Relaxed structures from a DFT study of a Si dangling bond (backed by two Ge and one O) near the interface of HfO2/SiO2 on Si0.75Ge0.25(001) strained to Si

They can include metastable forms and reference structures, such as a clean host or a free molecule. Learned potentials proposed many of the starting structures, and made any amorphous part.

A periodic cell (Ge22H3Hf33O130Si100, charge -1), relaxed in r2SCAN:
288
Lattice="10.8885 0 0 0 10.8885 0 1.0626 -0.3853 38.1647" pbc="T T T"
O 2.825 2.783 0.08
O 8.312 8.123 0.128
Si 4.037 3.868 0.24
Si 9.467 9.265 0.223
Si 1.995 7.076 0.297
Si 1.612 1.718 0.352
Si 7.161 7.009 0.428
Si 7.497 1.807 0.509
Si 9.131 3.578 0.504
Ge 2.905 10.868 1.438
Si 0.241 8.141 1.515
Ge 5.483 8.274 1.51
Si 5.662 2.77 1.621
Si 3.073 5.528 1.645
Si 8.5 0.048 1.651
Ge 8.281 5.404 1.738
Ge 0.068 2.752 1.761
Si 4.257 1.35 2.906
Si 1.546 9.551 2.936
Ge 6.973 9.588 2.929
Ge 1.553 4.22 2.987
Si 9.795 6.795 2.965
Si 6.905 4.095 3.137
Si 4.362 6.85 3.075
Si 9.762 1.298 3.175
Si 5.6 0.042 4.348
Ge 2.929 2.736 4.338
Si 2.91 8.208 4.344
Ge 8.38 8.172 4.332
Si 8.337 2.716 4.426
Si 0.196 5.513 4.43
Si 5.636 5.49 4.499
Si 0.264 10.841 4.451
Si 6.96 1.364 5.739
Si 1.565 6.866 5.739
Si 1.581 1.374 5.79
Si 4.249 4.113 5.768
Si 9.727 4.101 5.774
Si 7.033 6.837 5.814
Si 9.732 9.528 5.756
Si 4.277 9.553 5.754
Ge 8.346 0.007 7.125
Ge 5.601 2.722 7.131
Ge 2.898 5.489 7.149
Si 2.96 0.049 7.154
Si 0.203 2.736 7.151
Si 8.401 5.48 7.164
Si 5.647 8.201 7.156
Ge 11.06 8.154 7.154
Si 9.726 1.374 8.517
Si 1.536 4.111 8.54
Ge 6.989 4.124 8.53
Si 4.307 6.825 8.537
Ge 1.56 9.573 8.53
Si 4.285 1.376 8.579
Si 9.718 6.806 8.591
Si 7 9.541 8.555
Si 5.682 0.033 9.93
Si 11.027 0.007 9.903
Ge 8.349 2.706 9.942
Si 2.939 2.798 9.895
Si 5.623 5.473 9.937
Si 11.088 5.453 9.944
Ge 2.952 8.181 9.948
Si 8.353 8.189 9.938
Si 1.543 1.4 11.129
Si 9.694 4.117 11.281
Si 1.554 6.811 11.324
Si 6.976 6.832 11.284
Si 9.688 9.548 11.349
Si 4.363 9.565 11.286
Si 6.994 1.348 11.393
Si 4.301 4.118 11.353
Ge 2.947 0.109 12.508
Ge 11.048 2.663 12.546
Si 2.967 5.536 12.704
Ge 8.325 5.478 12.692
Ge 5.672 8.191 12.748
Si 11.087 8.183 12.681
Si 8.329 -0.02 12.798
Si 5.652 2.734 12.761
Ge 1.555 4.074 13.891
Si 1.636 9.597 13.88
Si 4.278 1.333 14.077
Si 9.76 1.321 14.07
Si 9.735 6.849 14.081
Si 6.977 4.103 14.163
Si 4.229 6.909 14.191
Ge 7.027 9.523 14.351
Si 2.633 2.501 15.236
Si 10.908 5.212 15.237
Si 0.537 0.177 15.305
Si 8.703 2.97 15.326
Si 3.249 8.768 15.356
Si 5.045 10.417 15.401
Si 5.834 5.756 15.453
Si 8.244 7.832 15.631
O 1.562 1.375 15.757
O 9.807 4.103 15.815
O 7.055 6.749 15.903
H 0.783 5.822 16.348
O 3.064 3.295 16.59
O 8.166 2.197 16.67
O 11.179 10.249 16.718
H 5.278 -0.041 16.812
O 2.466 8.649 16.833
O 5.118 5.398 16.88
O 8.891 8.068 17.134
Si 1.267 9.363 17.685
Si 2.591 3.374 18.132
O 6.467 3.537 18.081
Si 7.857 2.709 18.171
O 1.065 3.967 18.247
O 10.031 5.905 18.182
Si 5.31 4.648 18.287
Si 9.781 7.495 18.37
O 11.212 8.251 18.392
O 9.223 3.461 18.668
O 2.681 1.899 18.765
O 3.822 4.217 18.806
Si 10.5 4.482 18.82
O 1.952 10.261 18.849
O 7.463 1.486 19.129
O 5.943 5.575 19.46
Si 2.06 0.75 19.696
O 9.001 7.737 19.804
O 0.558 1.27 20.065
O 6.662 10.066 20.157
Si 7.528 0.541 20.425
O 10.727 4.721 20.394
O 9.122 0.246 20.625
O 2.92 0.56 21.048
Si 6.386 5.183 20.971
Si 10.386 1.024 21.233
O 7.83 4.524 21.244
Si 9.195 7.985 21.398
Hf 5.997 8.792 21.486
O 5.282 4.151 21.603
O 6.385 6.654 21.679
O 7.065 1.211 21.813
O 3.248 5.749 21.832
O 10.366 8.945 21.763
Hf 9.715 4.455 22.001
O 4.144 8.221 22.043
O 10.027 2.409 22.077
O 9.32 6.572 22.249
O 7.856 8.565 22.229
O 2.853 3.131 22.335
O 1.547 7.687 22.324
Si 3.887 4.357 22.36
O 11.042 0.272 22.513
Si 3.012 7.177 22.539
O 5.389 10.269 22.748
Hf 3.147 1.023 22.958
O 11.291 4.803 23.317
Hf 0.691 9.224 23.3
Hf 7.582 6.629 23.505
O 2.584 9.944 23.46
Hf 6.577 0.841 23.705
O 4.901 1.948 23.754
O 1.59 1.802 23.903
O 3.838 4.593 24.017
O 6.47 5 23.985
Hf 10.434 1.528 24.137
O 8.859 4.855 24.121
O 8.407 1.969 24.175
O 3.348 7.201 24.214
O 5.879 7.609 24.207
Hf 1.845 3.817 24.346
Hf 4.437 9.188 24.302
O 11.461 7.817 24.833
Hf 10.428 6.021 24.907
O 10.635 10.588 24.907
O 8.73 7.442 24.959
O 6.222 10.138 25.062
O 3.717 0.322 25.227
Hf 7.499 3.596 25.182
Hf 5.04 5.913 25.153
O 11 3.062 25.43
O 1.381 5.469 25.636
O 6.58 1.661 25.714
Hf 4.541 2.183 25.895
O 2.718 2.998 26.067
O 5.585 3.999 26.093
Hf 2.157 7.304 26.183
O 3.717 8.76 26.202
O 6.7 6.258 26.489
O 3.759 6.011 26.673
O 8.601 9.757 26.694
O 9.791 5.984 26.779
Hf 6.815 -0.259 26.932
O 1.457 0.76 27.014
Hf 8.298 7.574 26.959
O 1.282 9.106 27.04
Hf 10.52 10.405 26.966
O 7.996 3.746 27.071
Hf 3.019 10.458 27.083
O 9.923 1.438 27.201
Hf 0.94 2.7 27.335
O 4.695 0.87 27.519
O 6.491 8.804 27.729
Hf 6.511 4.902 28.063
O 1.951 6.894 28.239
O 9.972 7.935 28.189
O 7.268 1.121 28.358
O 10.39 3.902 28.366
O 2.244 3.778 28.483
Hf 8.878 2.482 28.55
O 4.909 3.652 28.615
Hf 3.381 5.457 28.664
O 8.022 6.163 28.714
Hf 9.955 5.84 28.928
O 5.226 6.374 29.013
O 2.773 9.711 29.041
O 10.621 10.321 29.043
Hf 0.834 8.497 29.153
Hf 5.6 1.866 29.381
O 0.926 1.855 29.505
O 7.303 3.461 29.57
Hf 5.76 8.316 29.567
O 5.415 10.478 29.832
O 3.727 1.496 30.055
O 11.075 6.919 30.276
O 9.284 1.871 30.437
Hf 2.355 2.958 30.371
O 2.905 5.098 30.543
O 7.378 8.184 30.535
Hf 3.612 10.352 30.7
Hf 10.902 0.477 30.758
O 9.539 4.661 30.894
O 4.403 8.462 31.06
O 0.913 9.347 31.056
O 5.847 2.498 31.401
Hf 7.929 3.235 31.571
O 1.943 0.844 31.762
O 1.05 3.675 31.813
Si 10.573 4.493 32.12
Si 7.709 8.383 32.107
O 3.498 3.367 32.23
O 7.063 4.918 32.23
Hf 11.166 7.858 32.328
O 9.878 0.081 32.437
O 2.393 7.202 32.428
O 9.173 7.821 32.356
O 7.465 9.933 32.468
Hf 2.515 5.174 32.635
Si 4.827 2.588 32.681
O 7.799 1.683 32.774
O 11.233 5.801 32.783
O 6.497 7.573 32.92
O 3.198 9.823 32.865
O 4.257 1.096 33.022
Si 8.404 0.228 33.089
O 4.715 5.931 33.104
Si 2.74 0.464 33.159
O 9.74 3.574 33.206
Hf 4.047 7.941 33.161
Si 6.367 5.921 33.259
O 5.432 3.307 34.009
O 11.18 8.713 34.104
O 1.912 0.771 34.468
O 2.423 5.164 34.585
O 8.26 0.049 34.705
O 7.174 5.814 34.666
Si 9.966 3.418 34.882
O 3.388 7.565 34.983
O 11.496 2.87 35.201
O 8.77 2.487 35.396
O 9.625 4.901 35.405
O 9.24 7.454 35.388
O 3.478 2.526 35.467
Si 5.105 2.781 35.546
Si 10.735 8.122 35.539
Si 1.945 1.949 35.603
Si 8.475 6.044 35.635
Si 2.411 6.406 35.626
Si 7.793 1.217 35.725
O 6.187 1.553 35.655
O 11.791 6.944 35.867
O 5.437 3.779 36.788
O 10.806 9.192 36.781
O 1.851 1.264 37.057
O 2.804 5.824 37.087
O 7.872 5.96 37.129
O 8.133 0.771 37.222
H 10.673 3.613 37.336
O 3.956 7.925 37.936
Si 5.187 9.082 37.99

A periodic cell (Ge22H3Hf33O130Si100, charge -1), relaxed in r2SCAN:
288
Lattice="10.8885 0 0 0 10.8885 0 1.0626 -0.3853 38.1647" pbc="T T T"
O 2.822 2.821 0.026
O 8.35 8.112 0.079
Si 4.054 3.883 0.229
Si 9.496 9.265 0.214
Si 1.571 1.822 0.32
Si 2.007 7.06 0.268
Si 7.243 6.971 0.398
Si 7.505 1.805 0.512
Si 9.132 3.576 0.511
Si 3.546 8.925 1.049
Ge 2.768 0.157 1.547
Si 0.283 8.152 1.497
Si 8.526 0.053 1.64
Si 5.674 2.778 1.614
Si 3.095 5.539 1.633
Ge 5.654 8.154 1.644
Ge 0.056 2.781 1.786
Ge 8.308 5.395 1.758
Si 4.284 1.392 2.951
Ge 1.579 4.234 2.997
Si 9.821 6.818 2.966
Si 1.54 9.539 2.957
Ge 7.034 9.62 2.986
Si 4.373 6.803 3.125
Si 9.766 1.297 3.197
Si 6.906 4.095 3.154
Si 2.923 8.214 4.331
Si 5.604 0.042 4.379
Ge 2.926 2.747 4.379
Si 8.342 2.719 4.423
Si 0.214 5.527 4.438
Ge 8.41 8.171 4.372
Si 0.238 -0.039 4.497
Si 5.646 5.449 4.55
Si 1.569 1.378 5.817
Si 6.97 1.374 5.756
Si 4.253 4.098 5.818
Si 9.736 4.106 5.774
Si 7.04 6.83 5.833
Si 1.583 6.88 5.752
Si 4.271 9.545 5.773
Si 9.729 9.54 5.805
Ge 8.335 0.007 7.155
Si 2.959 0.051 7.167
Si 0.205 2.746 7.167
Ge 5.605 2.71 7.162
Ge 2.897 5.491 7.17
Si 8.412 5.48 7.175
Si 5.652 8.2 7.169
Ge 11.069 8.155 7.173
Si 9.727 1.38 8.529
Ge 6.996 4.126 8.542
Ge 1.565 9.574 8.547
Si 4.283 1.368 8.6
Si 1.533 4.118 8.559
Si 4.309 6.827 8.551
Si 9.724 6.807 8.605
Si 6.99 9.541 8.576
Si 11.029 0.01 9.914
Si 2.938 2.799 9.907
Si 5.626 5.474 9.948
Si 8.353 8.191 9.948
Si 5.675 0.027 9.952
Ge 8.351 2.707 9.957
Si 11.091 5.459 9.963
Ge 2.956 8.183 9.964
Si 1.544 1.401 11.142
Si 9.695 4.12 11.293
Si 1.555 6.816 11.341
Si 6.977 6.836 11.294
Si 4.359 9.565 11.307
Si 6.993 1.348 11.404
Si 4.301 4.12 11.362
Si 9.688 9.551 11.359
Ge 2.944 0.112 12.524
Ge 11.047 2.664 12.556
Si 2.969 5.537 12.715
Ge 8.325 5.481 12.7
Si 11.086 8.188 12.694
Si 8.328 -0.019 12.808
Si 5.65 2.735 12.769
Ge 5.672 8.191 12.761
Ge 1.555 4.075 13.899
Si 1.633 9.601 13.893
Si 4.279 1.335 14.089
Si 9.76 1.323 14.079
Si 9.733 6.852 14.089
Si 6.975 4.107 14.167
Si 4.228 6.911 14.201
Ge 7.025 9.526 14.36
Si 2.632 2.503 15.243
Si 10.907 5.214 15.243
Si 0.536 0.182 15.316
Si 8.701 2.975 15.328
Si 3.249 8.771 15.365
Si 5.044 10.419 15.413
Si 5.834 5.759 15.457
Si 8.24 7.835 15.635
O 1.561 1.379 15.771
O 9.807 4.104 15.823
O 7.053 6.751 15.916
H 0.782 5.823 16.354
O 3.065 3.302 16.594
O 8.157 2.205 16.67
O 11.176 10.251 16.728
H 5.277 -0.039 16.824
O 2.463 8.647 16.841
O 5.113 5.396 16.881
O 8.889 8.076 17.137
Si 1.264 9.361 17.69
Si 2.587 3.378 18.132
O 6.459 3.538 18.096
Si 7.851 2.712 18.171
O 1.06 3.969 18.247
O 10.02 5.906 18.181
Si 5.303 4.651 18.288
Si 9.777 7.498 18.369
O 11.209 8.248 18.398
O 9.218 3.46 18.672
O 2.679 1.902 18.763
O 3.815 4.222 18.812
Si 10.494 4.484 18.816
O 1.951 10.26 18.854
O 7.46 1.481 19.122
O 5.935 5.585 19.457
Si 2.057 0.753 19.692
O 8.993 7.739 19.803
O 11.443 1.274 20.059
O 6.66 10.064 20.149
Si 7.526 0.54 20.417
O 10.723 4.726 20.39
O 9.119 0.245 20.62
O 2.916 0.565 21.045
Si 6.379 5.187 20.965
Si 10.382 1.028 21.225
O 7.823 4.528 21.238
Si 9.188 7.988 21.394
Hf 5.991 8.793 21.477
O 5.276 4.154 21.596
O 6.378 6.657 21.676
O 7.061 1.211 21.805
O 3.241 5.752 21.823
O 10.357 8.95 21.76
Hf 9.709 4.458 21.992
O 4.138 8.225 22.038
O 10.022 2.411 22.069
O 9.315 6.575 22.245
O 7.849 8.567 22.225
O 2.844 3.135 22.328
Si 3.879 4.36 22.35
O 1.54 7.691 22.314
O 11.04 0.276 22.505
Si 3.004 7.18 22.53
O 5.383 10.272 22.738
Hf 3.14 1.027 22.952
O 11.284 4.808 23.308
Hf 0.685 9.229 23.292
Hf 7.575 6.632 23.497
O 2.578 9.947 23.454
Hf 6.57 0.844 23.695
O 4.896 1.953 23.744
O 1.582 1.807 23.897
O 3.831 4.597 24.007
O 6.462 5.002 23.974
Hf 10.427 1.532 24.126
O 8.852 4.858 24.114
O 8.4 1.973 24.166
O 3.34 7.203 24.205
O 5.872 7.611 24.2
Hf 1.838 3.821 24.335
Hf 4.431 9.189 24.29
O 11.455 7.821 24.824
Hf 10.422 6.026 24.896
O 8.724 7.448 24.949
O 10.626 10.591 24.896
Hf 5.033 5.916 25.141
O 6.214 10.141 25.051
O 3.71 0.329 25.216
Hf 7.493 3.6 25.171
O 10.992 3.067 25.419
O 1.373 5.473 25.627
O 6.573 1.664 25.705
Hf 4.535 2.189 25.884
O 2.711 3.002 26.056
O 5.579 4.004 26.082
Hf 2.15 7.309 26.172
O 3.71 8.765 26.192
O 6.695 6.261 26.476
O 3.753 6.015 26.662
O 8.591 9.763 26.683
O 9.783 5.987 26.768
Hf 6.805 -0.253 26.92
Hf 8.29 7.58 26.946
O 1.448 0.765 27.001
O 1.274 9.111 27.028
Hf 10.511 10.408 26.954
O 7.99 3.75 27.06
Hf 3.01 10.464 27.069
O 9.915 1.442 27.189
Hf 0.932 2.704 27.32
O 4.688 0.874 27.508
O 6.483 8.805 27.713
Hf 6.505 4.906 28.049
O 1.945 6.898 28.229
O 9.966 7.941 28.175
O 7.262 1.126 28.348
O 10.384 3.905 28.354
Hf 8.872 2.487 28.538
O 2.237 3.78 28.47
O 4.902 3.655 28.6
Hf 3.374 5.46 28.649
O 8.014 6.17 28.703
Hf 9.946 5.844 28.913
O 5.22 6.375 29.001
O 2.76 9.72 29.029
O 10.611 10.326 29.032
Hf 0.826 8.502 29.141
Hf 5.595 1.873 29.366
O 0.917 1.857 29.494
Hf 5.757 8.317 29.55
O 7.295 3.464 29.557
O 5.41 10.479 29.817
O 3.723 1.499 30.041
O 11.064 6.923 30.262
O 9.275 1.875 30.427
Hf 2.349 2.958 30.355
O 2.903 5.094 30.528
O 7.374 8.199 30.523
Hf 10.894 0.48 30.746
Hf 3.607 10.356 30.682
O 9.527 4.664 30.875
O 4.39 8.462 31.036
O 0.899 9.351 31.045
O 5.839 2.506 31.388
Hf 7.92 3.238 31.558
O 1.94 0.847 31.748
O 1.038 3.678 31.793
Si 10.561 4.496 32.099
Si 7.701 8.391 32.096
O 3.487 3.365 32.223
O 7.062 4.925 32.218
O 9.161 7.824 32.349
Hf 11.154 7.861 32.314
O 9.87 0.089 32.43
O 2.379 7.2 32.398
O 7.458 9.938 32.47
Hf 2.499 5.173 32.612
Si 4.822 2.593 32.67
O 7.788 1.689 32.768
O 11.219 5.803 32.767
O 3.196 9.827 32.849
O 6.484 7.58 32.903
O 4.257 1.099 33.012
Si 8.397 0.236 33.083
Si 2.739 0.468 33.142
O 4.71 5.931 33.083
Hf 4.033 7.936 33.128
O 9.728 3.576 33.185
Si 6.36 5.927 33.242
O 5.436 3.311 33.995
O 11.178 8.721 34.088
O 1.913 0.783 34.452
O 2.411 5.163 34.559
O 8.255 0.062 34.703
O 7.17 5.832 34.65
Si 9.96 3.43 34.86
O 3.378 7.566 34.949
O 11.49 2.886 35.171
O 3.479 2.542 35.447
O 8.765 2.505 35.39
O 9.628 4.917 35.376
O 9.238 7.471 35.377
Si 5.108 2.795 35.534
Si 10.74 8.133 35.528
O 6.179 1.551 35.647
Si 1.942 1.974 35.571
Si 8.478 6.056 35.609
Si 2.407 6.404 35.602
Si 7.792 1.234 35.722
O 11.788 6.947 35.848
O 5.459 3.79 36.772
O 10.825 9.204 36.768
O 1.831 1.302 37.032
O 2.807 5.811 37.052
O 7.884 5.956 37.109
O 8.118 0.78 37.219
H 10.684 3.63 37.35
O 4.027 7.896 37.793

A periodic cell (Ge22H3Hf33O130Si100, net moment 1 μB), relaxed in r2SCAN:
288
Lattice="10.8885 0 0 0 10.8885 0 1.0626 -0.3853 38.1647" pbc="T T T"
O 2.834 2.774 0.083
O 8.308 8.138 0.132
Si 4.044 3.867 0.228
Si 9.472 9.275 0.206
Si 1.584 1.761 0.332
Si 1.992 7.061 0.303
Si 4.077 9.415 0.278
Si 7.203 6.983 0.407
Si 7.496 1.805 0.491
Si 9.134 3.576 0.49
Si 0.236 8.14 1.506
Ge 2.812 0.073 1.55
Si 8.51 0.055 1.64
Si 5.671 2.777 1.612
Si 3.065 5.509 1.644
Ge 5.586 8.183 1.635
Ge 8.297 5.393 1.74
Ge 0.057 2.762 1.77
Si 4.29 1.382 2.944
Ge 1.551 4.215 3.003
Si 9.801 6.792 2.969
Si 1.511 9.521 2.976
Ge 7.015 9.619 2.973
Si 6.91 4.093 3.139
Si 4.328 6.805 3.118
Si 9.76 1.297 3.18
Si 5.607 0.045 4.377
Ge 2.925 2.74 4.363
Si 8.339 2.716 4.433
Si 0.196 5.511 4.441
Si 2.907 8.204 4.374
Ge 8.395 8.164 4.354
Si 0.25 -0.042 4.475
Si 5.645 5.472 4.521
Si 1.582 1.37 5.808
Si 6.969 1.371 5.76
Si 4.251 4.108 5.793
Si 9.728 4.099 5.785
Si 7.035 6.833 5.829
Si 1.561 6.858 5.761
Si 9.733 9.523 5.781
Si 4.28 9.552 5.773
Ge 8.348 0.007 7.144
Si 2.96 0.046 7.171
Si 0.203 2.735 7.164
Ge 5.605 2.72 7.152
Ge 2.899 5.486 7.168
Si 8.403 5.476 7.176
Si 5.65 8.198 7.17
Ge 11.063 8.151 7.176
Si 9.729 1.374 8.532
Ge 6.992 4.124 8.547
Ge 1.563 9.571 8.548
Si 4.286 1.373 8.594
Si 1.536 4.108 8.554
Si 4.309 6.824 8.552
Si 9.717 6.802 8.605
Si 7.001 9.538 8.568
Si 5.683 0.031 9.941
Si 11.03 0.005 9.917
Si 2.94 2.796 9.908
Ge 8.351 2.703 9.956
Si 11.088 5.449 9.956
Si 5.625 5.472 9.951
Ge 2.955 8.178 9.962
Si 8.353 8.186 9.95
Si 1.545 1.399 11.141
Si 9.694 4.115 11.293
Si 1.554 6.808 11.334
Si 6.977 6.832 11.296
Si 4.365 9.564 11.296
Si 6.993 1.345 11.404
Si 4.302 4.116 11.365
Si 9.688 9.546 11.36
Ge 2.949 0.108 12.517
Ge 11.048 2.661 12.556
Si 2.968 5.534 12.712
Ge 8.325 5.476 12.703
Si 11.088 8.181 12.689
Si 8.328 -0.023 12.807
Si 5.652 2.732 12.77
Ge 5.673 8.191 12.758
Ge 1.554 4.073 13.896
Si 1.637 9.596 13.885
Si 4.279 1.331 14.087
Si 9.759 1.319 14.076
Si 9.735 6.849 14.088
Si 6.975 4.102 14.171
Si 4.228 6.91 14.196
Ge 7.025 9.524 14.359
Si 2.631 2.502 15.242
Si 10.91 5.212 15.245
Si 0.536 0.175 15.31
Si 8.702 2.968 15.332
Si 3.247 8.767 15.364
Si 5.043 10.416 15.411
Si 5.83 5.756 15.458
Si 8.243 7.832 15.637
O 1.56 1.374 15.754
O 9.808 4.101 15.812
O 7.054 6.748 15.898
H 0.79 5.823 16.35
O 3.059 3.302 16.589
O 8.164 2.193 16.669
O 11.176 10.242 16.716
H 5.281 -0.04 16.819
O 2.461 8.645 16.834
O 5.106 5.405 16.879
O 8.889 8.072 17.133
Si 1.262 9.359 17.689
Si 2.585 3.377 18.133
O 6.462 3.544 18.06
Si 7.849 2.712 18.169
O 1.059 3.969 18.241
O 10.024 5.904 18.169
Si 5.304 4.65 18.285
Si 9.776 7.493 18.372
O 11.208 8.246 18.391
O 9.216 3.462 18.663
O 2.677 1.898 18.755
O 3.816 4.219 18.804
Si 10.494 4.483 18.817
O 1.949 10.262 18.845
O 7.443 1.493 19.125
O 5.941 5.576 19.454
Si 2.056 0.753 19.692
O 8.993 7.733 19.801
O 11.443 1.274 20.055
O 6.657 10.067 20.147
Si 7.522 0.542 20.417
O 10.72 4.729 20.388
O 9.117 0.252 20.606
O 2.917 0.563 21.041
Si 6.379 5.185 20.968
Si 10.379 1.028 21.221
O 7.823 4.527 21.24
Si 9.188 7.987 21.395
Hf 5.99 8.795 21.477
O 5.275 4.152 21.596
O 6.375 6.657 21.674
O 7.063 1.21 21.807
O 3.242 5.751 21.826
O 10.358 8.95 21.752
Hf 9.707 4.459 21.994
O 4.138 8.225 22.046
O 10.02 2.412 22.066
O 9.314 6.576 22.247
O 7.848 8.568 22.222
O 2.844 3.134 22.328
O 1.54 7.69 22.315
Si 3.88 4.359 22.353
O 11.034 0.276 22.502
Si 3.004 7.178 22.533
O 5.382 10.272 22.739
Hf 3.139 1.027 22.951
O 11.283 4.808 23.309
Hf 0.684 9.228 23.29
Hf 7.572 6.631 23.498
O 2.575 9.948 23.454
Hf 6.569 0.844 23.697
O 4.893 1.952 23.746
O 1.581 1.807 23.897
O 3.831 4.593 24.011
O 6.46 5.002 23.981
Hf 10.426 1.533 24.123
O 8.85 4.858 24.114
O 8.399 1.975 24.169
O 3.337 7.2 24.209
O 5.87 7.61 24.204
Hf 1.837 3.822 24.336
Hf 4.429 9.187 24.29
O 11.453 7.822 24.824
Hf 10.421 6.026 24.896
O 10.626 10.595 24.897
O 8.721 7.446 24.951
Hf 5.03 5.916 25.146
O 6.212 10.141 25.053
O 3.707 0.329 25.22
Hf 7.493 3.6 25.174
O 10.99 3.067 25.421
O 1.371 5.473 25.629
O 6.571 1.664 25.708
Hf 4.532 2.191 25.883
O 2.708 3.004 26.061
O 5.578 4.004 26.092
Hf 2.147 7.31 26.172
O 3.706 8.765 26.192
O 6.691 6.264 26.484
O 3.75 6.016 26.67
O 8.593 9.762 26.685
O 9.781 5.987 26.771
Hf 6.809 -0.253 26.918
Hf 8.289 7.578 26.946
O 1.446 0.767 27.01
O 1.271 9.112 27.031
Hf 10.512 10.412 26.952
O 7.987 3.749 27.066
Hf 3.011 10.466 27.066
O 9.915 1.444 27.193
Hf 0.93 2.707 27.319
O 4.682 0.882 27.514
O 6.485 8.807 27.717
Hf 6.5 4.907 28.052
O 1.935 6.895 28.233
O 9.964 7.937 28.182
O 7.257 1.125 28.352
O 10.381 3.905 28.362
Hf 8.867 2.487 28.538
O 2.232 3.782 28.48
O 4.895 3.66 28.614
Hf 3.369 5.463 28.654
O 8.013 6.164 28.709
Hf 9.946 5.846 28.912
O 5.215 6.38 29.008
O 2.761 9.712 29.028
O 10.61 10.326 29.035
Hf 0.824 8.503 29.139
Hf 5.589 1.872 29.364
O 0.914 1.859 29.508
Hf 5.756 8.319 29.549
O 7.289 3.461 29.563
O 5.401 10.475 29.819
O 3.72 1.499 30.056
O 11.059 6.928 30.276
O 9.268 1.872 30.433
Hf 2.347 2.96 30.36
O 2.895 5.104 30.541
O 7.373 8.194 30.526
Hf 10.889 0.481 30.745
Hf 3.598 10.354 30.68
O 9.527 4.659 30.894
O 4.393 8.461 31.048
O 0.908 9.353 31.048
O 5.84 2.497 31.397
Hf 7.918 3.235 31.554
O 1.937 0.848 31.76
O 1.043 3.679 31.812
Si 10.564 4.495 32.113
Si 7.699 8.395 32.096
O 3.49 3.371 32.231
O 7.062 4.921 32.228
Hf 11.152 7.86 32.302
O 9.87 0.084 32.436
O 2.381 7.203 32.42
O 9.16 7.834 32.364
O 7.45 9.944 32.466
Hf 2.501 5.175 32.618
Si 4.821 2.592 32.673
O 7.794 1.696 32.786
O 11.222 5.804 32.782
O 6.487 7.582 32.911
O 3.201 9.829 32.858
O 4.251 1.108 33.042
Si 8.396 0.236 33.078
Si 2.738 0.467 33.148
O 4.712 5.934 33.097
Hf 4.043 7.942 33.117
O 9.74 3.577 33.21
Si 6.362 5.929 33.244
O 5.429 3.312 34.005
O 11.187 8.712 34.094
O 1.913 0.772 34.466
O 2.428 5.183 34.581
O 8.249 0.052 34.702
O 7.172 5.83 34.658
Si 9.962 3.423 34.872
O 3.405 7.598 34.976
O 11.491 2.876 35.208
O 8.771 2.495 35.412
O 9.624 4.903 35.414
O 9.248 7.458 35.398
O 3.473 2.536 35.481
Si 5.1 2.788 35.532
Si 10.746 8.127 35.524
Si 1.941 1.956 35.584
Si 8.476 6.05 35.615
Si 2.429 6.436 35.601
Si 7.789 1.226 35.712
O 6.177 1.554 35.665
O 11.809 6.963 35.885
O 5.436 3.782 36.784
O 10.806 9.202 36.773
O 1.843 1.269 37.049
O 2.847 5.866 37.069
O 7.864 5.971 37.117
O 8.114 0.763 37.216
H 10.698 3.627 37.338
O 4.006 7.928 38.007
